Relaxed surfaces of Cs2CaCl4 (I4/mmm)

Miller indices refer to the conventional cell with roughly a = 5.3 Å, c = 17.1 Å. A slab's termination, or an adsorbate's site, needn't be the most stable one. Unless it was free, the lattice is the bulk crystal's, which may come from another functional.

A (001) slab (2 Ca, 8 Cl and 4 Cs atoms), relaxed in r2SCAN+rVV10:
14
Lattice="5.3287 0 0 0 5.3287 0 0 0 30.3887" pbc="T T F"
Cl 0 0 8.186
Cs 2.664 2.664 8.465
Ca 0 0 10.884
Cl 2.664 0 10.902
Cl 0 2.664 10.902
Cs 2.664 2.664 13.37
Cl 0 0 13.614
Cl 2.664 2.664 16.774
Cs 0 0 17.018
Cl 2.664 0 19.487
Cl 0 2.664 19.487
Ca 2.664 2.664 19.505
Cs 0 0 21.924
Cl 2.664 2.664 22.203

A (100) slab (4 Ca, 16 Cl and 8 Cs atoms), relaxed in r2SCAN+rVV10:
28
Lattice="5.3287 0 0 0 17.1515 0 0 0 24.373" pbc="T T F"
Cl 2.664 8.576 7.945
Cl 2.664 0 8.131
Ca 0 0 8.385
Cs 0 6.054 8.39
Cs 0 11.098 8.39
Cl 0 2.685 8.543
Cl 0 14.466 8.543
Ca 2.664 8.576 10.632
Cl 2.664 5.854 10.718
Cl 2.664 11.297 10.718
Cl 0 8.576 10.783
Cs 2.664 2.42 10.888
Cs 2.664 14.731 10.888
Cl 0 0 11.038
Cl 2.664 8.576 13.335
Cs 0 6.155 13.485
Cs 0 10.996 13.485
Cl 2.664 0 13.59
Ca 0 0 13.741
Cl 0 2.721 13.655
Cl 0 14.43 13.655
Cl 2.664 5.891 15.83
Cl 2.664 11.261 15.83
Cs 2.664 2.522 15.983
Ca 2.664 8.576 15.988
Cs 2.664 14.63 15.983
Cl 0 8.576 16.242
Cl 0 0 16.428

A (110) slab (4 Ca, 16 Cl and 8 Cs atoms), relaxed in r2SCAN+rVV10:
28
Lattice="7.5359 0 0 -3.7679 8.5758 0 0 0 31.4517" pbc="T T F"
Cl 2.258 0 8.447
Ca 0.178 0 10.014
Cl -0.152 2.655 10.196
Cl 3.616 5.921 10.196
Cs 3.644 2.538 10.255
Cs -0.124 6.038 10.255
Cl 5.567 0 11.769
Cl 1.784 0 12.119
Ca 3.831 0 13.823
Cs -0.017 2.449 13.862
Cl 3.798 2.718 13.865
Cl 0.031 5.858 13.865
Cs 3.751 6.127 13.862
Cl 5.747 0 15.676
Cl 1.979 0 15.776
Ca 0.063 0 17.629
Cs 3.751 2.449 17.59
Cl 0.031 2.718 17.587
Cl 3.798 5.858 17.587
Cs -0.017 6.127 17.59
Cl 5.552 0 19.333
Cl 1.799 0 19.683
Cs -0.124 2.538 21.196
Cs 3.644 6.038 21.196
Cl 3.616 2.655 21.256
Cl -0.152 5.921 21.256
Ca 3.946 0 21.438
Cl 6.025 0 23.005

A (114) slab (4 Ca, 16 Cl and 8 Cs atoms), relaxed in r2SCAN+rVV10 with the first 8 atoms held:
28
Lattice="7.5359 0 0 3.7679 11.4164 0 0 0 28.4575" pbc="T T F"
Ca 3.768 10.397 12.814
Cl 7.536 5.869 13.851
Cs 3.768 6.064 14.022
Cl 5.652 9.153 14.229
Cl 9.42 9.153 14.229
Cs 3.768 0.826 14.435
Cl 7.536 1.021 14.607
Ca 7.536 7.91 15.644
Cl 7.722 10.789 8.348
Cs 3.933 10.735 8.502
Cl 1.482 2.479 8.736
Ca 3.615 1.495 9.913
Cl 3.779 8.357 11.055
Cs 7.637 8.58 11.18
Cl 5.761 0.34 11.275
Cl 2.019 0.12 11.508
Cs 7.658 3.193 11.784
Cl 3.907 3.406 11.794
Cl 3.907 3.484 16.664
Cs 7.658 3.697 16.674
Cl 9.554 6.77 16.949
Cl 5.761 6.55 17.182
Cs 3.869 9.727 17.278
Cl 7.547 9.95 17.402
Ca 3.615 5.395 18.545
Cl 1.482 4.411 19.722
Cs 7.701 7.572 19.955
Cl 3.954 7.518 20.109

A (312) slab (7 Ca, 28 Cl and 14 Cs atoms), relaxed in r2SCAN+rVV10 with the first 19 atoms held:
49
Lattice="9.367 0 0 3.3044 15.7223 0 0 0 28.0043" pbc="T T F"
Cl 5.578 6.666 11.85
Cl 11.914 14.527 11.85
Cs 4.087 3.382 12.203
Cl 10.184 11.151 12.153
Ca 3.304 12.11 12.677
Cs 8.585 5.116 13.15
Cl 5.791 13.069 13.201
Cl 7.094 1.832 13.503
Cl 4.062 9.693 13.503
Cl 2.333 6.318 13.806
Cs 8.907 14.271 13.857
Ca 4.82 7.277 14.33
Cs 0.733 0.283 14.804
Cl 7.307 8.236 14.854
Cl 5.578 4.86 15.157
Cl 11.914 12.721 15.157
Cl 3.849 1.484 15.46
Cs 10.422 9.437 15.51
Ca 6.336 2.443 15.984
Cl 8.822 0.466 8.537
Cs 10.112 3.806 8.581
Cl 5.586 8.528 8.551
Cl 3.735 5.14 9.095
Cs 10.54 13.155 9.137
Ca 6.215 6.152 9.345
Cl 8.82 6.79 9.836
Cl 7.002 3.63 10.049
Cl 4.058 11.632 10.141
Cs 5.47 14.851 10.174
Cs 2.645 8.232 10.507
Cl 5.375 0.009 10.622
Ca 7.793 1.221 10.913
Cs 6.966 9.859 11.454
Cl 0.927 2.173 11.607
Cl 8.835 3.474 16.273
Cs 5.676 11.243 16.345
Cl 7.16 0.001 16.874
Cl 4.17 7.994 16.865
Cs 2.581 4.564 16.965
Cl 8.797 12.507 17.246
Ca 11.334 13.32 17.638
Cl 4.458 14.22 17.867
Cs 7.003 6.065 18.165
Cl 5.355 3.054 18.413
Cl 10.174 7.275 18.374
Cs 7.427 15.601 18.509
Cl 2.753 10.972 18.698
Ca 2.989 8.394 19.204
Cl 4.747 7.182 20.544

A (310) slab (7 Ca, 28 Cl and 14 Cs atoms), relaxed in r2SCAN+rVV10 with the first 19 atoms held:
49
Lattice="12.0221 0 0 0.2127 12.0202 0 0 0 28.1755" pbc="T T F"
Cs 2.933 0.519 12.403
Cl 5.361 2.904 12.403
Ca 7.298 4.808 12.403
Cl 9.236 6.712 12.403
Cs 11.664 9.097 12.403
Cl 9.07 3.005 13.245
Cl 3.165 9.015 13.245
Ca 10.841 1.202 14.088
Cl 0.757 3.106 14.088
Cs 3.184 5.491 14.088
Cs 6.689 8.934 14.088
Cl 9.116 11.318 14.088
Cl 6.708 5.409 14.93
Cl 0.803 11.419 14.93
Cs 6.727 1.885 15.773
Cs 10.232 5.328 15.773
Cl 0.637 7.712 15.773
Ca 2.575 9.616 15.773
Cl 4.512 11.52 15.773
Cl 10.244 1.81 8.207
Ca 11.956 0.067 9.047
Cl 1.896 1.906 9.334
Cl 10.295 10.159 9.334
Cs 4.323 4.109 9.39
Cs 8.05 7.77 9.39
Cl 1.998 10.203 9.703
Cl 7.789 4.309 9.812
Cs 8.01 0.738 10.628
Cs 11.355 4.025 10.628
Cl 1.982 6.415 10.66
Ca 3.682 8.489 10.739
Cl 5.785 10.152 10.66
Cl 5.498 6.64 11.482
Cl 11.475 0.557 11.622
Cl 4.376 7.782 16.461
Cl 10.325 1.728 16.683
Cl 4.156 4.122 17.222
Cl 8.04 7.937 17.222
Cs 1.861 1.653 17.279
Cs 10.549 10.189 17.279
Ca 6.112 6.015 17.595
Cl 7.949 4.146 18.285
Cl 2.003 10.198 18.345
Cs 2.078 6.514 18.844
Cs 5.685 10.058 18.844
Ca 9.655 2.409 19.133
Cl 8.333 0.181 19.384
Cl 11.906 3.692 19.384
Cl 5.237 6.906 19.916

A (112) slab (4 Ca, 16 Cl and 8 Cs atoms), relaxed in r2SCAN+rVV10:
28
Lattice="7.5359 0 0 0 9.367 0 0 0 30.1786" pbc="T T F"
Cl 5.212 0.693 8.472
Cl 0.158 6.966 8.928
Cs 3.908 6.981 9.065
Ca 7.348 0.047 9.855
Cl 0.148 2.404 11.113
Cs 3.876 2.199 11.204
Cl 1.976 8.69 11.473
Cl 5.754 8.558 11.799
Cl 3.776 5.391 12.262
Cs 0.049 5.604 12.289
Ca 3.711 7.872 13.368
Cs 0.031 0.714 14.353
Cl 3.726 0.963 14.522
Cl 1.783 7.095 15.022
Cl 5.551 7.092 15.157
Cl 7.494 3.857 15.656
Cs 3.799 4.106 15.826
Ca 7.479 6.315 16.811
Cs 3.816 8.583 17.889
Cl 0.008 8.796 17.917
Cl 1.986 5.629 18.379
Cl 5.744 5.497 18.706
Cs 0.108 2.621 18.974
Cl 3.916 2.416 19.066
Ca 3.58 4.773 20.323
Cs 0.14 7.206 21.114
Cl 3.926 7.221 21.25
Cl 1.444 4.127 21.706

A (211) slab (10 Ca, 40 Cl and 20 Cs atoms), relaxed in r2SCAN+rVV10 with the first 24 atoms held:
70
Lattice="11.9152 0 0 -4.7661 17.3163 0 0 0 28.1819" pbc="T T F"
Cl -1.192 6.295 12.104
Cl 2.383 14.954 12.104
Cs 10.724 2.925 12.573
Cs 2.383 11.583 12.573
Cl 4.766 0.492 12.911
Cl 8.341 9.15 12.911
Cs 2.383 6.717 13.249
Cs 5.958 15.375 13.249
Cl 2.383 3.347 13.717
Cl 5.958 12.005 13.717
Ca 2.383 0.656 14.091
Cl 8.341 0.656 14.091
Cl 0 9.314 14.091
Ca 5.958 9.314 14.091
Cl 5.958 6.623 14.465
Cl -2.383 15.282 14.465
Cs 5.958 3.253 14.933
Cs -2.383 11.911 14.933
Cl 0 0.82 15.271
Cl 3.575 9.478 15.271
Cs 9.532 7.045 15.609
Cs 1.192 15.703 15.609
Cl 9.532 3.674 16.077
Cl 1.192 12.333 16.077
Cl -2.393 17.131 8.148
Cl 4.18 11.234 8.734
Cs -0.075 6.058 8.845
Cs 3.58 14.705 8.908
Cl 3.613 6.213 9.105
Cl 0.193 2.811 9.311
Cl 1.209 17.158 9.319
Ca 0.132 0.112 9.366
Cl 9.35 8.52 9.378
Ca 3.583 8.796 9.366
Cl 6.933 14.743 9.777
Cs 3.688 2.434 10.013
Cl 1.223 8.894 10.439
Cs 7.373 11.413 10.378
Cl 9.577 0.256 10.46
Cs -1.217 15.165 10.798
Cs 7.264 6.353 11.121
Cl -1.201 11.751 11.525
Ca 7.154 0.377 11.615
Cl 7.026 3.088 11.596
Cl 4.87 8.916 11.622
Ca -1.224 9.047 11.642
Cl 1.186 0.288 11.779
Cl 7.155 9.682 16.403
Ca 9.564 0.923 16.54
Cl 3.471 1.054 16.56
Cl 1.315 6.882 16.586
Ca 1.187 9.593 16.567
Cl 4.776 15.536 16.656
Cs 1.077 3.617 17.061
Cs 4.791 12.122 17.384
Cl 7.117 1.076 17.743
Cl -1.236 9.714 17.722
Cs -3.799 15.873 17.804
Cs 4.653 7.536 18.169
Cl -3.358 12.544 18.405
Ca 4.757 1.174 18.816
Cl 10.906 1.45 18.804
Ca 8.208 9.858 18.816
Cl 8.148 7.159 18.871
Cl 2.366 10.129 18.862
Cl 4.728 3.757 19.077
Cs 8.416 3.912 19.336
Cs -0.005 12.582 19.274
Cl -0.606 16.052 19.448
Cl 5.967 10.155 20.034

A (111) slab (6 Ca, 24 Cl and 12 Cs atoms), relaxed in r2SCAN+rVV10 with the first 18 atoms held:
42
Lattice="7.5359 0 0 -3.7679 17.5605 0 0 0 29.2606" pbc="T T F"
Cs 0 10.775 12.397
Cl 3.768 11.029 12.453
Cl 0 14.099 13.127
Cs 3.768 14.353 13.183
Cl 1.884 7.972 13.71
Cl 5.652 7.972 13.71
Ca 0 16.752 13.71
Cs 0 1.591 14.237
Cl 3.768 1.845 14.293
Cl 0 4.914 14.967
Cs 3.768 5.168 15.023
Ca 0 7.568 15.55
Cl -1.884 16.348 15.55
Cl 1.884 16.348 15.55
Cs 3.768 9.967 16.077
Cl 0 10.221 16.133
Cl 3.768 13.29 16.808
Cs 0 13.544 16.863
Cl 2.247 0.35 8.452
Cl 3.547 14.977 9.572
Cs -0.164 15.066 9.664
Ca 0.13 0.004 9.962
Cl -1.55 8.722 10.168
Cs 3.615 2.463 10.745
Cl -0.181 2.581 10.709
Cl 3.539 5.819 11.357
Cs -0.101 5.876 11.471
Cl 1.749 17.219 11.708
Ca 3.945 8.432 11.784
Cl -2.005 17.135 12.005
Cl 5.531 7.185 17.255
Ca 3.945 15.888 17.476
Cl 1.749 7.1 17.553
Cs 3.667 0.883 17.79
Cl 7.307 0.94 17.904
Cs -0.153 4.296 18.516
Cl 3.587 4.178 18.552
Cl -1.55 15.598 19.092
Ca 3.898 6.755 19.299
Cs -0.164 9.254 19.597
Cl 3.547 9.342 19.689
Cl 6.015 6.409 20.809

A (213) slab (10 Ca, 40 Cl and 20 Cs atoms), relaxed in r2SCAN+rVV10 with the first 20 atoms held:
70
Lattice="11.9152 0 0 -2.383 18.5819 0 0 0 27.3781" pbc="T T F"
Cl 5.958 7.7 12.535
Cl 4.766 16.991 12.535
Cl 4.766 1.375 12.589
Cl 2.383 4.341 12.644
Cl 3.575 10.666 12.589
Cl 1.192 13.632 12.644
Cs 9.532 8.399 13.534
Cs 8.341 17.69 13.534
Ca 2.383 1.834 13.689
Cl 8.341 1.834 13.689
Ca 1.192 11.125 13.689
Cl 7.149 11.125 13.689
Cs 5.958 4.559 13.844
Cs 4.766 13.85 13.844
Cl 1.192 8.617 14.734
Cl 0 17.908 14.734
Cl 0 2.292 14.789
Cl 9.532 5.258 14.844
Cl -1.192 11.583 14.789
Cl 8.341 14.549 14.844
Cl 0.374 10.16 7.567
Cl 0.001 17.842 8.254
Cl 0.276 2.559 8.528
Ca 0.137 0.031 9.259
Cs 3.605 2.293 9.296
Ca -1.156 9.193 9.326
Cl 3.567 18.372 9.303
Cl 4.615 9.088 9.365
Cs 7.104 6.662 9.463
Cs 2.572 11.91 9.487
Cs 5.976 15.992 9.454
Cl 8.366 9.922 10.127
Cl 9.572 0.5 10.297
Cl 10.621 6.808 10.347
Cl 9.268 16.138 10.406
Cl 6.961 3.561 10.617
Cl 5.819 12.811 10.581
Ca 7.147 0.938 11.35
Cs 1.159 16.831 11.333
Ca 5.946 10.227 11.393
Cl 0.017 10.271 11.396
Cs 10.734 3.552 11.516
Cl 1.187 0.823 11.573
Cs 2.429 7.539 11.55
Cs 9.43 13.074 11.837
Cs 3.677 18.467 15.541
Cs 1.146 5.419 15.828
Cl 2.387 12.136 15.805
Cs 4.756 9.407 15.862
Cl 3.558 2.687 15.983
Ca 9.544 2.732 15.985
Ca 8.343 12.02 16.028
Cs 0.033 14.709 16.045
Cl 9.67 0.148 16.797
Cl 8.529 9.397 16.761
Cl 4.869 6.15 17.031
Cl 3.839 15.402 16.972
Cl 5.917 12.458 17.081
Cl 7.124 3.036 17.251
Cs 1.002 1.049 17.891
Cs 8.385 6.296 17.915
Cs 7.131 15.548 17.924
Cl 10.875 3.87 18.013
Ca 4.731 3.765 18.052
Cs -0.03 10.665 18.082
Ca 3.437 12.928 18.119
Cl 9.54 13.169 18.075
Cl 3.298 10.399 18.85
Cl 1.191 13.699 19.124
Cl 3.2 2.799 19.811

A (323) slab (8 Ca, 32 Cl and 16 Cs atoms), relaxed in r2SCAN+rVV10 with the first 21 atoms held:
56
Lattice="12.0221 0 0 0.9682 14.1556 0 0 0 28.5424" pbc="T T F"
Cs 8.838 6.934 12.382
Cl 2.952 4.311 12.483
Ca 9.447 11.389 12.483
Cs 9.089 1.689 12.583
Cl 11.265 4.706 13.234
Cl 5.314 7.159 13.198
Cl 11.385 9.611 13.162
Cs 1.54 12.628 13.813
Ca 1.181 2.928 13.913
Cl 7.676 10.006 13.913
Cs 1.791 7.383 14.014
Cl 3.119 1.15 14.593
Cl 10.038 12.853 14.629
Cl 3.967 10.401 14.664
Cs 5.295 4.167 15.244
Cl 11.432 1.545 15.344
Ca 5.905 8.623 15.344
Cs 6.514 13.078 15.445
Cl 7.842 6.844 16.024
Cl 7.722 1.94 16.095
Cl 1.771 4.392 16.06
Cl 1.979 1.664 8.505
Cl 10.204 1.944 9.279
Ca 0.1 0.183 9.61
Cl 6.562 7.035 9.687
Cs 0.453 4.349 9.84
Cs 12.417 9.818 9.861
Cl 2.78 12.305 10.31
Cl 9.03 9.785 10.413
Cl 2.596 7.233 10.461
Cs 5.578 10.113 10.918
Ca 4.807 5.739 11.02
Cs 4.105 1.123 11.085
Cl 11.285 12.822 11.067
Cl 0.631 1.367 11.912
Cl 6.46 3.818 11.95
Cl 7.394 13.124 12.127
Cs 10.122 9.857 16.444
Cs 10.271 4.568 16.54
Cl 4.128 7.185 16.724
Ca 9.711 0.178 16.866
Cl 12.658 12.543 17.293
Cl 12.358 7.432 17.439
Cl 6.44 10.038 17.605
Cs 1.724 1.266 17.904
Cs 2.808 10.149 18.089
Ca 2.397 5.922 18.26
Cl 8.97 12.814 18.417
Cl 4.194 3.969 18.808
Cl 10.255 1.924 18.85
Cl 5.246 13.432 19.195
Cs 6.78 1.819 19.343
Cs 6.306 7.017 19.476
Ca 7.012 11.566 19.643
Cl 3.07 7.476 20.237
Cl 7.288 9.697 21.325

A (111) slab (6 Ca, 24 Cl and 12 Cs atoms), relaxed in r2SCAN+rVV10:
42
Lattice="7.5359 0 0 -3.7679 17.5605 0 0 0 28.2065" pbc="T T F"
Cs 0 10.799 8.544
Cl 0 14.243 8.461
Cl 3.768 1.59 9.441
Cl 1.949 8.203 9.412
Cl 5.587 8.203 9.412
Ca 0 16.536 9.602
Cs 0 1.624 10.344
Cs 3.768 5.436 10.533
Cl 0 4.875 10.831
Ca 0 7.602 11.085
Cl -1.89 16.384 11.38
Cl 1.89 16.384 11.38
Cs 3.768 9.922 11.87
Cl 0 10.257 11.964
Cl 3.768 13.24 12.825
Cs 0 13.523 12.885
Cl 1.86 7.141 13.082
Cl 5.676 7.141 13.082
Ca 3.768 15.876 13.282
Cl 0 1.026 13.794
Cs 3.768 0.712 13.878
Cs 0 4.43 14.328
Cl 3.768 4.116 14.412
Ca 3.768 6.827 14.925
Cl -1.86 15.562 15.124
Cl 1.86 15.562 15.124
Cs 0 9.179 15.321
Cl 3.768 9.462 15.381
Cl 0 12.446 16.242
Cs 3.768 12.781 16.337
Cl 1.89 6.319 16.826
Cl 5.646 6.319 16.826
Ca 0 15.101 17.122
Cl 3.768 0.267 17.376
Cs 3.768 17.267 17.674
Cs 3.768 3.518 17.862
Ca 0 6.166 18.604
Cl 0 3.552 18.766
Cl -1.949 14.499 18.794
Cl 1.949 14.499 18.794
Cl 0 8.46 19.746
Cs 0 11.903 19.662
